Relaxed structures: I-42d AgInSe2(101) on P3221 SiO2(10-10)

2 cells of AgInSe2(101) on 3 of SiO2(10-10), with [1-1-1] along [1-21-3]; the film is strained by +0.4% and −3.6% in the plane and +2.3% along its normal. The learned potential PET-MAD placed the film on the substrate, for up to three pairs of terminations. DFT then relaxed up to 6 Å on each side of the interface, with the rest of the substrate held and the rest of the film rigid, and the same atoms of each slab alone.

The interface (20 Ag, 20 In, 90 O, 40 Se and 45 Si atoms), relaxed in r2SCAN+rVV10:
215
Lattice="4.874 5.3827 0 -9.748 5.3827 0 0 0 64" pbc="T T F"
O -5.275 4.505 7.712
O -0.401 4.505 7.712
O -5.275 9.888 7.712
Si -4.905 3.753 8.963
Si -0.031 3.753 8.963
Si -4.905 9.136 8.963
O -0.739 2.419 9.505
O -5.613 7.802 9.505
O -0.739 7.802 9.505
O -3.799 4.196 10.059
O 1.075 4.196 10.059
O -3.799 9.578 10.059
O -7.62 6.56 10.649
O -2.746 6.56 10.649
O 2.128 6.56 10.649
Si -1.279 1.794 10.895
Si -6.153 7.177 10.895
Si -1.279 7.177 10.895
Si -8.588 5.38 11.171
Si -3.714 5.38 11.171
Si 1.16 5.38 11.171
O -0.319 0.599 11.401
O -5.193 5.982 11.401
O -0.319 5.982 11.401
O -1.312 2.972 11.997
O -6.186 8.355 11.997
O -1.312 8.355 11.997
O -8.052 4.76 12.554
O -3.178 4.76 12.554
O 1.696 4.76 12.554
Si -2.255 3.579 13.157
Si 2.619 3.579 13.157
Si -2.255 8.961 13.157
O -3.198 2.396 13.722
O 1.676 2.396 13.722
O -3.198 7.778 13.722
O -6.204 4.193 14.322
O -1.33 4.193 14.322
O 3.544 4.193 14.322
O -0.345 1.19 14.89
O -5.219 6.573 14.89
O -0.345 6.573 14.89
Si 1.132 1.794 15.116
Si -3.742 7.177 15.116
Si 1.132 7.177 15.116
Si -6.179 5.383 15.416
Si -1.305 5.383 15.416
Si 3.569 5.383 15.416
O -7.656 5.987 15.642
O -2.782 5.987 15.642
O 2.092 5.987 15.642
O -3.767 2.984 16.211
O 1.107 2.984 16.211
O -3.767 8.367 16.211
O -5.636 4.779 16.809
O -0.762 4.779 16.809
O 4.112 4.779 16.809
Si -4.701 3.589 17.377
Si 0.173 3.589 17.377
Si -4.701 8.971 17.377
O -0.762 2.398 17.945
O -5.636 7.781 17.945
O -0.762 7.781 17.945
O -3.767 4.193 18.543
O 1.107 4.193 18.543
O -3.767 9.575 18.543
O -7.656 6.573 19.111
O -2.782 6.573 19.111
O 2.092 6.573 19.111
Si -1.305 1.794 19.337
Si -6.179 7.177 19.337
Si -1.305 7.177 19.337
Si -8.616 5.383 19.637
Si -3.742 5.383 19.637
Si 1.132 5.383 19.637
O -0.345 0.604 19.863
O -5.219 5.987 19.863
O -0.345 5.987 19.863
O -1.33 2.984 20.432
O -6.204 8.367 20.432
O -1.33 8.367 20.432
O -8.073 4.779 21.03
O -3.199 4.779 21.03
O 1.675 4.779 21.03
Si -2.264 3.589 21.598
Si 2.61 3.589 21.598
Si -2.264 8.971 21.598
O -3.199 2.398 22.166
O 1.675 2.398 22.166
O -3.199 7.781 22.166
O -6.204 4.193 22.764
O -1.33 4.193 22.764
O 3.544 4.193 22.764
O -0.345 1.19 23.332
O -5.219 6.573 23.332
O -0.345 6.573 23.332
Si 1.132 1.794 23.558
Si -3.742 7.177 23.558
Si 1.132 7.177 23.558
Si -6.181 5.388 23.854
Si -1.305 5.389 23.851
Si 3.572 5.379 23.862
O -7.661 5.982 24.081
O -2.785 5.981 24.079
O 2.095 5.988 24.086
O -3.783 2.972 24.672
O 1.12 2.988 24.659
O -3.794 8.334 24.678
O 4.103 4.736 25.244
O -5.627 4.8 25.248
O -0.734 4.82 25.245
Si -4.73 3.588 25.822
Si 0.126 3.569 25.791
Si -4.803 8.861 25.82
O -0.901 2.376 26.169
O -5.794 7.664 26.286
O -0.847 7.82 26.369
O 1.015 4.121 27.048
O -3.782 4.207 26.999
O -3.875 9.358 27.06
O 1.902 6.628 27.445
O -7.782 6.382 27.539
Si -1.433 1.783 27.58
O -2.899 6.666 27.596
Si -6.349 7.139 27.727
Si -1.397 7.277 27.794
O -0.619 0.425 27.91
Si -8.859 5.278 27.999
Si -3.828 5.438 28.037
Si 0.979 5.428 27.997
O -0.533 5.941 28.175
O -5.341 5.95 28.267
O -1.214 2.888 28.678
O -6.442 8.347 28.734
O -1.286 8.399 28.896
Se -3.3 4.62 30.153
Se -8.76 4.929 30.257
Se 1.387 5.119 30.294
In -0.779 3.565 30.507
In -6.229 4.103 30.59
In -6.157 8.972 30.645
Se -6.047 6.556 31.757
In -3.49 6.383 32.17
Se -0.729 1.865 32.352
Se -1.526 7.931 32.664
Ag 1.518 7.054 33.151
Ag 1.645 2.342 33.494
Se 3.667 4.093 33.607
Se -3.38 4.322 33.754
Ag -0.822 3.576 34.312
Ag -3.562 8.96 34.28
Se -7.093 5.776 35.145
Se 0.218 5.776 35.145
In -4.638 5.238 35.774
In 2.673 5.238 35.774
Se -0.965 2.019 36.487
Se -3.402 7.402 36.487
In -8.276 6.852 37.191
In -0.965 6.852 37.191
Se -4.606 3.654 37.833
Se 2.705 3.654 37.833
Ag -2.155 3.08 38.58
Ag -4.592 8.463 38.58
Se -8.22 5.293 39.269
Se -0.909 5.293 39.269
Ag -5.74 4.738 39.937
Ag 1.571 4.738 39.937
Se -2.061 1.54 40.707
Se -4.498 6.923 40.707
In 0.395 1.002 41.336
In -2.042 6.385 41.336
Se -5.681 3.166 42.05
Se 1.63 3.166 42.05
In -3.243 2.616 42.753
In -5.68 7.998 42.753
Se -2.011 4.801 43.395
Se -4.448 10.184 43.395
Ag -6.871 4.227 44.142
Ag 0.44 4.227 44.142
Se -5.624 6.44 44.831
Se 1.687 6.44 44.831
Ag -0.707 0.502 45.499
Ag -3.144 5.884 45.499
Se 0.535 2.687 46.269
Se -1.902 8.07 46.269
In -6.757 7.532 46.898
In 0.554 7.532 46.898
Se -3.085 4.313 47.611
Se -5.522 9.695 47.611
In -0.648 3.762 48.315
In -3.085 9.145 48.315
Se -6.726 5.947 48.956
Se 0.585 5.947 48.956
Ag -4.275 5.374 49.704
Ag 3.036 5.374 49.704
Se -0.592 2.203 50.393
Se -3.029 7.586 50.393
Ag -7.86 7.031 51.061
Ag -0.549 7.031 51.061
Se -4.199 3.843 51.839
Se 3.112 3.843 51.839
In -1.757 3.269 52.453
In -4.194 8.652 52.453
Se -7.754 5.417 53.126
Se -0.443 5.417 53.126
In -5.338 4.84 53.975
In 1.973 4.84 53.975
Se -1.483 1.633 54.465
Se -3.92 7.016 54.465
Ag 1.225 1.717 54.897
Ag -1.212 7.1 54.897
Ag -3.426 2.715 55.565
Ag -5.863 8.098 55.565
Se -5.536 3.77 56.3
Se 1.775 3.77 56.3

The strained slab of I-42d AgInSe2(101) alone (20 Ag, 20 In and 40 Se atoms), relaxed in r2SCAN+rVV10:
80
Lattice="4.874 5.3827 0 -9.748 5.3827 0 0 0 40.32" pbc="T T F"
Se -2.322 4.514 6.871
Se -4.76 9.896 6.871
Se -5.911 6.387 7.779
Se 1.4 6.388 7.779
In -7.485 4.424 8.148
In -0.173 4.425 8.148
In -3.604 5.719 8.726
In 3.708 5.72 8.726
Se 0.249 2.385 9.608
Se -2.189 7.767 9.609
Ag -6.916 7.144 10.047
Ag 0.393 7.144 10.047
Se -3.577 4.152 10.826
Se 3.734 4.152 10.826
Ag -1.112 3.602 11.504
Ag -3.549 8.985 11.504
Se -7.112 5.773 12.285
Se 0.2 5.773 12.285
In -4.656 5.235 12.915
In 2.655 5.235 12.915
Se -0.983 2.016 13.628
Se -3.42 7.399 13.628
In -8.294 6.848 14.332
In -0.983 6.848 14.332
Se -4.625 3.651 14.973
Se 2.686 3.651 14.973
Ag -2.173 3.077 15.72
Ag -4.61 8.46 15.72
Se -8.238 5.29 16.409
Se -0.927 5.29 16.409
Ag -5.758 4.735 17.077
Ag 1.553 4.735 17.077
Se -2.079 1.537 17.847
Se -4.516 6.92 17.847
In 0.377 0.999 18.477
In -2.06 6.382 18.477
Se -5.699 3.163 19.19
Se 1.612 3.163 19.19
In -3.261 2.612 19.894
In -5.698 7.995 19.894
Se -2.029 4.797 20.535
Se -4.466 10.18 20.535
Ag -6.889 4.224 21.282
Ag 0.422 4.224 21.282
Se -5.643 6.436 21.971
Se 1.669 6.436 21.971
Ag -0.725 0.498 22.639
Ag -3.162 5.881 22.639
Se 0.517 2.684 23.409
Se -1.92 8.066 23.409
In -6.776 7.528 24.039
In 0.535 7.528 24.039
Se -3.103 4.309 24.752
Se -5.54 9.692 24.752
In -0.666 3.759 25.456
In -3.103 9.142 25.456
Se -6.744 5.944 26.097
Se 0.567 5.944 26.097
Ag -4.293 5.37 26.844
Ag 3.018 5.37 26.844
Se -0.61 2.2 27.533
Se -3.047 7.583 27.533
Ag -7.878 7.028 28.201
Ag -0.567 7.028 28.201
Se -4.217 3.839 28.979
Se 3.094 3.839 28.979
In -1.775 3.266 29.593
In -4.212 8.649 29.593
Se -7.772 5.414 30.267
Se -0.461 5.414 30.267
In -5.356 4.837 31.115
In 1.955 4.837 31.115
Se -1.501 1.63 31.605
Se -3.938 7.012 31.605
Ag 1.206 1.714 32.037
Ag -1.231 7.097 32.037
Ag -3.444 2.712 32.705
Ag -5.881 8.095 32.705
Se -5.554 3.767 33.44
Se 1.757 3.767 33.44

The interface (20 Ag, 20 In, 90 O, 40 Se and 45 Si atoms), relaxed in r2SCAN+rVV10:
215
Lattice="4.874 5.3827 0 -9.748 5.3827 0 0 0 61.44" pbc="T T F"
O -3.89 3.945 6.81
O 0.984 3.945 6.81
O -3.89 9.328 6.81
O -6.995 6.143 7.049
O -2.121 6.143 7.049
O 2.753 6.143 7.049
Si -8.28 5.165 7.6
Si -3.406 5.165 7.6
Si 1.468 5.165 7.6
Si -1.035 1.584 7.817
Si -5.91 6.967 7.817
Si -1.035 6.967 7.817
O 0.406 1.032 7.906
O -4.468 6.415 7.906
O 0.406 6.415 7.906
O -1.316 2.802 8.762
O -6.19 8.185 8.762
O -1.316 8.185 8.762
O -7.778 4.863 9.164
O -2.904 4.863 9.164
O 1.97 4.863 9.164
Si -2.238 3.586 9.859
Si 2.636 3.586 9.859
Si -2.238 8.969 9.859
O -3.248 2.47 10.434
O 1.626 2.47 10.434
O -3.248 7.852 10.434
O -6.176 4.16 11.045
O -1.302 4.16 11.045
O 3.572 4.16 11.045
O -0.342 1.18 11.569
O -5.216 6.563 11.569
O -0.342 6.563 11.569
Si 1.129 1.802 11.813
Si -3.745 7.185 11.813
Si 1.129 7.185 11.813
Si -6.179 5.383 12.114
Si -1.305 5.383 12.114
Si 3.569 5.383 12.114
O -7.656 5.987 12.34
O -2.782 5.987 12.34
O 2.092 5.987 12.34
O -3.767 2.984 12.909
O 1.107 2.984 12.909
O -3.767 8.367 12.909
O -5.636 4.779 13.507
O -0.762 4.779 13.507
O 4.112 4.779 13.507
Si -4.701 3.589 14.075
Si 0.173 3.589 14.075
Si -4.701 8.971 14.075
O -0.762 2.398 14.643
O -5.636 7.781 14.643
O -0.762 7.781 14.643
O -3.767 4.193 15.241
O 1.107 4.193 15.241
O -3.767 9.575 15.241
O -7.656 6.573 15.809
O -2.782 6.573 15.809
O 2.092 6.573 15.809
Si -1.305 1.794 16.035
Si -6.179 7.177 16.035
Si -1.305 7.177 16.035
Si -8.616 5.383 16.335
Si -3.742 5.383 16.335
Si 1.132 5.383 16.335
O -0.345 0.604 16.561
O -5.219 5.987 16.561
O -0.345 5.987 16.561
O -1.33 2.984 17.13
O -6.204 8.367 17.13
O -1.33 8.367 17.13
O -8.073 4.779 17.727
O -3.199 4.779 17.727
O 1.675 4.779 17.727
Si -2.264 3.589 18.296
Si 2.61 3.589 18.296
Si -2.264 8.971 18.296
O -3.199 2.398 18.864
O 1.675 2.398 18.864
O -3.199 7.781 18.864
O -6.204 4.193 19.462
O -1.33 4.193 19.462
O 3.544 4.193 19.462
O -0.345 1.19 20.03
O -5.219 6.573 20.03
O -0.345 6.573 20.03
Si 1.132 1.794 20.256
Si -3.742 7.177 20.256
Si 1.132 7.177 20.256
Si -6.179 5.383 20.556
Si -1.305 5.383 20.556
Si 3.569 5.383 20.556
O -7.656 5.987 20.782
O -2.782 5.987 20.782
O 2.092 5.987 20.782
O -3.767 2.984 21.351
O 1.107 2.984 21.351
O -3.767 8.367 21.351
O -0.896 4.662 21.936
O 4.175 4.818 21.947
O -5.616 4.819 21.957
Si 0.209 3.641 22.522
Si -4.605 3.689 22.51
Si -4.601 9.06 22.563
O -0.569 7.798 23.041
O 1.234 4.59 23.302
O -5.541 7.997 23.345
O -0.505 2.546 23.492
O -3.63 4.377 23.603
O -3.573 9.69 23.646
O -2.54 6.74 24.327
O -7.374 6.535 24.504
Si -1.055 7.332 24.489
O 2.408 6.462 24.563
Si 1.243 5.369 24.695
Si -5.972 7.295 24.733
Si -1.026 1.757 24.814
Si -3.478 5.499 24.764
Si -8.334 5.307 24.918
O -4.899 6.159 25.117
O -0.124 6.15 25.093
O -0.028 0.567 25.237
O -5.771 3.301 25.372
O 1.316 4.192 25.786
O -6.134 8.364 25.958
O -1.23 2.771 26.059
O -2.837 4.823 26.077
O -7.816 4.516 26.256
Si 2.284 3.422 26.823
Si -6.496 3.678 26.78
Si -2.412 3.49 26.885
O -3.663 2.657 27.352
O 1.586 2.189 27.529
O -1.731 7.721 27.63
Se -5.441 5.419 28.003
Se 2.504 5.308 28.174
In -0.039 6.63 28.266
Se -1.464 4.324 28.878
In -7.806 6.136 28.951
Se -3.977 9.189 29.308
In -3.946 4.447 29.943
In 3.47 4.26 30.328
Se 0.013 7.561 30.71
Ag -0.436 3.067 31.01
Se -7.668 7.608 31.069
Ag -2.435 8.334 31.215
Se -3.726 6.046 31.983
Se 3.51 6.117 32.109
Ag -6.141 6.321 32.839
Ag 1.042 6.366 32.839
Se -7.651 4.293 33.488
Se -0.34 4.293 33.488
In -2.796 4.831 34.118
In -5.233 10.214 34.118
Se -4.031 2.667 34.831
Se -6.468 8.05 34.831
In 0.842 3.218 35.535
In -1.595 8.6 35.535
Se -0.39 1.033 36.176
Se -2.827 6.415 36.176
Ag -2.841 1.606 36.924
Ag -5.278 6.989 36.924
Se -6.524 4.776 37.613
Se 0.787 4.776 37.613
Ag -9.005 5.332 38.28
Ag -1.694 5.332 38.28
Se -2.936 3.146 39.05
Se -5.373 8.529 39.05
In -5.391 3.684 39.68
In 1.92 3.684 39.68
Se 0.684 1.521 40.393
Se -1.753 6.903 40.393
In -1.753 2.071 41.097
In -4.19 7.454 41.097
Se -5.423 5.269 41.738
Se 1.888 5.269 41.738
Ag -7.874 5.842 42.486
Ag -0.563 5.842 42.486
Se -1.809 3.63 43.175
Se -4.246 9.013 43.175
Ag -4.289 4.185 43.842
Ag 3.022 4.185 43.842
Se 1.78 2 44.612
Se -0.657 7.382 44.612
In -0.676 2.538 45.242
In -3.113 7.921 45.242
Se -4.348 5.757 45.955
Se 2.963 5.757 45.955
In -6.786 6.307 46.659
In 0.525 6.307 46.659
Se -0.707 4.122 47.3
Se -3.144 9.505 47.3
Ag -3.158 4.696 48.048
Ag 4.153 4.696 48.048
Se -4.405 2.483 48.737
Se -6.842 7.866 48.737
Ag 0.426 3.038 49.404
Ag -2.011 8.421 49.404
Se -0.797 0.844 50.183
Se -3.234 6.227 50.183
In -5.677 6.8 50.797
In 1.635 6.8 50.797
Se -6.991 4.652 51.47
Se 0.32 4.652 51.47
In -9.406 5.23 52.319
In -2.095 5.23 52.319
Se -3.513 3.054 52.808
Se -5.95 8.437 52.808
Ag 1.09 2.969 53.24
Ag -1.347 8.352 53.24
Ag -1.571 1.972 53.908
Ag -4.008 7.354 53.908
Se 0.54 0.916 54.643
Se -1.897 6.299 54.643

The interface (20 Ag, 20 In, 90 O, 40 Se and 45 Si atoms), relaxed in r2SCAN+rVV10:
215
Lattice="4.874 5.3827 0 -9.748 5.3827 0 0 0 64" pbc="T T F"
O -5.275 4.505 7.746
O -0.401 4.505 7.746
O -5.275 9.888 7.746
Si -4.905 3.753 8.997
Si -0.031 3.753 8.997
Si -4.905 9.136 8.997
O -0.739 2.419 9.54
O -5.613 7.802 9.54
O -0.739 7.802 9.54
O -3.799 4.196 10.093
O 1.075 4.196 10.093
O -3.799 9.578 10.093
O -7.62 6.56 10.684
O -2.746 6.56 10.684
O 2.128 6.56 10.684
Si -1.279 1.794 10.929
Si -6.153 7.177 10.929
Si -1.279 7.177 10.929
Si -8.588 5.38 11.205
Si -3.714 5.38 11.205
Si 1.16 5.38 11.205
O -0.319 0.599 11.436
O -5.193 5.982 11.436
O -0.319 5.982 11.436
O -1.312 2.972 12.031
O -6.186 8.355 12.031
O -1.312 8.355 12.031
O -8.052 4.76 12.588
O -3.178 4.76 12.588
O 1.696 4.76 12.588
Si -2.255 3.579 13.192
Si 2.619 3.579 13.192
Si -2.255 8.961 13.192
O -3.198 2.396 13.756
O 1.676 2.396 13.756
O -3.198 7.778 13.756
O -6.204 4.193 14.357
O -1.33 4.193 14.357
O 3.544 4.193 14.357
O -0.345 1.19 14.925
O -5.219 6.573 14.925
O -0.345 6.573 14.925
Si 1.132 1.794 15.151
Si -3.742 7.177 15.151
Si 1.132 7.177 15.151
Si -6.179 5.383 15.451
Si -1.305 5.383 15.451
Si 3.569 5.383 15.451
O -7.656 5.987 15.677
O -2.782 5.987 15.677
O 2.092 5.987 15.677
O -3.767 2.984 16.245
O 1.107 2.984 16.245
O -3.767 8.367 16.245
O -5.636 4.779 16.843
O -0.762 4.779 16.843
O 4.112 4.779 16.843
Si -4.701 3.589 17.411
Si 0.173 3.589 17.411
Si -4.701 8.971 17.411
O -0.762 2.398 17.98
O -5.636 7.781 17.98
O -0.762 7.781 17.98
O -3.767 4.193 18.578
O 1.107 4.193 18.578
O -3.767 9.575 18.578
O -7.656 6.573 19.146
O -2.782 6.573 19.146
O 2.092 6.573 19.146
Si -1.305 1.794 19.372
Si -6.179 7.177 19.372
Si -1.305 7.177 19.372
Si -8.616 5.383 19.672
Si -3.742 5.383 19.672
Si 1.132 5.383 19.672
O -0.345 0.604 19.898
O -5.219 5.987 19.898
O -0.345 5.987 19.898
O -1.33 2.984 20.466
O -6.204 8.367 20.466
O -1.33 8.367 20.466
O -8.073 4.779 21.064
O -3.199 4.779 21.064
O 1.675 4.779 21.064
Si -2.264 3.589 21.632
Si 2.61 3.589 21.632
Si -2.264 8.971 21.632
O -3.199 2.398 22.201
O 1.675 2.398 22.201
O -3.199 7.781 22.201
O -6.204 4.193 22.799
O -1.33 4.193 22.799
O 3.544 4.193 22.799
O -0.345 1.19 23.367
O -5.219 6.573 23.367
O -0.345 6.573 23.367
Si 1.132 1.794 23.593
Si -3.742 7.177 23.593
Si 1.132 7.177 23.593
Si -6.165 5.373 23.896
Si -1.3 5.37 23.907
Si 3.553 5.376 23.884
O -7.649 5.989 24.101
O -2.772 5.992 24.118
O 2.08 5.977 24.103
O 1.251 3.046 24.628
O -3.791 2.956 24.696
O -3.824 8.335 24.771
O -0.785 4.62 25.266
O -5.614 4.744 25.26
O 4.021 4.737 25.273
Si -4.832 3.448 25.84
Si 0.398 3.689 25.833
Si -4.536 9.239 25.925
O -1.001 7.653 26.209
O -0.073 2.198 26.533
O -8.43 5.023 26.55
O 1.229 4.484 26.933
O -3.932 3.793 27.129
O -5.138 8.425 27.158
Si -8.696 6.388 27.329
O 2.385 6.725 27.419
O -2.569 5.987 27.458
O -5.203 5.896 27.712
Si -1.455 7.135 27.712
O -7.396 7.224 27.655
Si -1.154 2.054 27.954
Si -3.814 5.141 28.012
Si 1.302 5.675 28.05
Si -5.814 7.319 28.142
O -0.109 6.378 28.302
O -0.063 0.919 28.5
O -1.187 3.462 28.597
O -1.958 8.314 28.631
O -5.638 7.574 29.696
Se 2.394 4.927 29.889
Se -3.709 4.749 30.249
Ag -3.363 8.562 30.307
Ag 1.43 2.698 30.417
Ag -0.455 8.243 30.491
Ag -1.242 3.641 30.781
Se -8.124 5.834 31.483
In -5.539 6.211 31.502
Se -0.899 6.158 31.822
In 1.579 5.823 32.259
Se -4.273 8.097 32.737
Se -1.807 2.434 32.931
In 0.663 1.848 33.488
In -1.882 7.636 33.762
Se -5.445 4.439 33.982
Se 1.789 4.079 34.165
Ag -3.08 3.583 34.914
Ag -5.517 8.966 34.914
Se -9.145 5.796 35.602
Se -1.834 5.796 35.602
Ag -6.664 5.241 36.27
Ag 0.647 5.241 36.27
Se -2.985 2.043 37.04
Se -5.422 7.426 37.04
In -0.53 1.505 37.67
In -2.967 6.888 37.67
Se -6.605 3.669 38.383
Se 0.706 3.669 38.383
In -4.168 3.118 39.087
In -6.605 8.501 39.087
Se -2.935 5.304 39.728
Se 4.376 5.304 39.728
Ag -7.795 4.73 40.476
Ag -0.484 4.73 40.476
Se -6.549 6.942 41.164
Se 0.762 6.942 41.164
Ag -1.632 1.004 41.832
Ag -4.069 6.387 41.832
Se -0.39 3.19 42.602
Se -2.827 8.572 42.602
In 2.066 2.652 43.232
In -0.371 8.034 43.232
Se -4.009 4.815 43.945
Se 3.302 4.815 43.945
In -1.572 4.265 44.649
In -4.009 9.648 44.649
Se -7.651 6.45 45.29
Se -0.34 6.45 45.29
Ag -5.2 5.877 46.038
Ag 2.111 5.877 46.038
Se -1.516 2.706 46.727
Se -3.953 8.089 46.727
Ag 0.964 2.151 47.394
Ag -1.473 7.534 47.394
Se -5.105 4.336 48.164
Se 2.206 4.336 48.164
In -2.649 3.798 48.794
In -5.086 9.181 48.794
Se -8.725 5.962 49.507
Se -1.414 5.962 49.507
In -6.287 5.412 50.211
In 1.024 5.412 50.211
Se -2.618 2.214 50.852
Se -5.055 7.597 50.852
Ag -0.138 1.712 51.617
Ag -2.575 7.095 51.617
Se -6.202 3.909 52.315
Se 1.109 3.909 52.315
Ag -3.821 2.966 53.059
Ag -6.258 8.349 53.059
Se -2.525 5.282 53.527
Se -4.962 10.664 53.527
In -7.365 4.986 54.412
In -0.054 4.986 54.412
In -1.35 1.576 54.967
In -3.787 6.959 54.967
Se -6.297 7.137 55.367
Se 1.014 7.137 55.367
Se 0.041 3.213 56.254
Se -2.396 8.596 56.254

The strained slab of I-42d AgInSe2(101) alone (20 Ag, 20 In and 40 Se atoms), relaxed in r2SCAN+rVV10:
80
Lattice="4.874 5.3827 0 -9.748 5.3827 0 0 0 40.32" pbc="T T F"
Se -4.588 5.09 6.883
Se 2.724 5.089 6.884
Ag 2.092 2.814 7.607
Ag -0.345 8.196 7.608
Ag -2.695 4.105 8.276
Ag -5.132 9.487 8.276
Se -8.122 6.034 8.72
Se -0.811 6.034 8.72
In -5.548 5.643 9.196
In 1.763 5.644 9.197
Se -1.923 2.434 10.052
Se -4.36 7.816 10.052
In 0.554 1.945 10.717
In -1.883 7.328 10.717
Se -5.557 4.141 11.34
Se 1.754 4.141 11.34
Ag -3.112 3.553 12.097
Ag -5.549 8.936 12.097
Se -9.177 5.766 12.786
Se -1.865 5.766 12.786
Ag -6.696 5.211 13.454
Ag 0.615 5.211 13.454
Se -3.017 2.013 14.223
Se -5.454 7.396 14.223
In -0.562 1.475 14.853
In -2.999 6.858 14.853
Se 0.674 3.639 15.566
Se -1.763 9.021 15.566
In -4.2 3.088 16.27
In -6.637 8.471 16.27
Se -2.967 5.273 16.911
Se 4.344 5.273 16.911
Ag -7.827 4.7 17.659
Ag -0.516 4.7 17.659
Se -6.581 6.912 18.348
Se 0.73 6.912 18.348
Ag -1.664 0.974 19.015
Ag -4.101 6.357 19.015
Se -0.422 3.16 19.785
Se -2.859 8.542 19.785
In 2.034 2.622 20.415
In -0.403 8.004 20.415
Se -4.041 4.785 21.128
Se 3.27 4.785 21.128
In -1.604 4.235 21.832
In -4.041 9.617 21.832
Se -7.683 6.42 22.473
Se -0.372 6.42 22.473
Ag -5.231 5.846 23.221
Ag 2.08 5.846 23.221
Se -1.548 2.676 23.91
Se -3.985 8.059 23.91
Ag 0.932 2.121 24.577
Ag -1.505 7.504 24.577
Se -5.137 4.306 25.347
Se 2.174 4.306 25.347
In -2.681 3.768 25.977
In -5.118 9.151 25.977
Se -8.757 5.932 26.69
Se -1.446 5.932 26.69
In -6.319 5.381 27.394
In 0.992 5.381 27.394
Se -2.65 2.184 28.035
Se -5.087 7.567 28.035
Ag -0.17 1.682 28.8
Ag -2.607 7.064 28.8
Se -6.234 3.879 29.498
Se 1.077 3.879 29.498
Ag -3.853 2.936 30.242
Ag -6.29 8.319 30.242
Se -2.557 5.252 30.71
Se 4.754 5.252 30.71
In -7.397 4.956 31.595
In -0.086 4.956 31.595
In -1.382 1.546 32.151
In -3.819 6.929 32.151
Se -6.329 7.107 32.55
Se 0.982 7.107 32.55
Se 0.009 3.183 33.437
Se -2.428 8.565 33.437
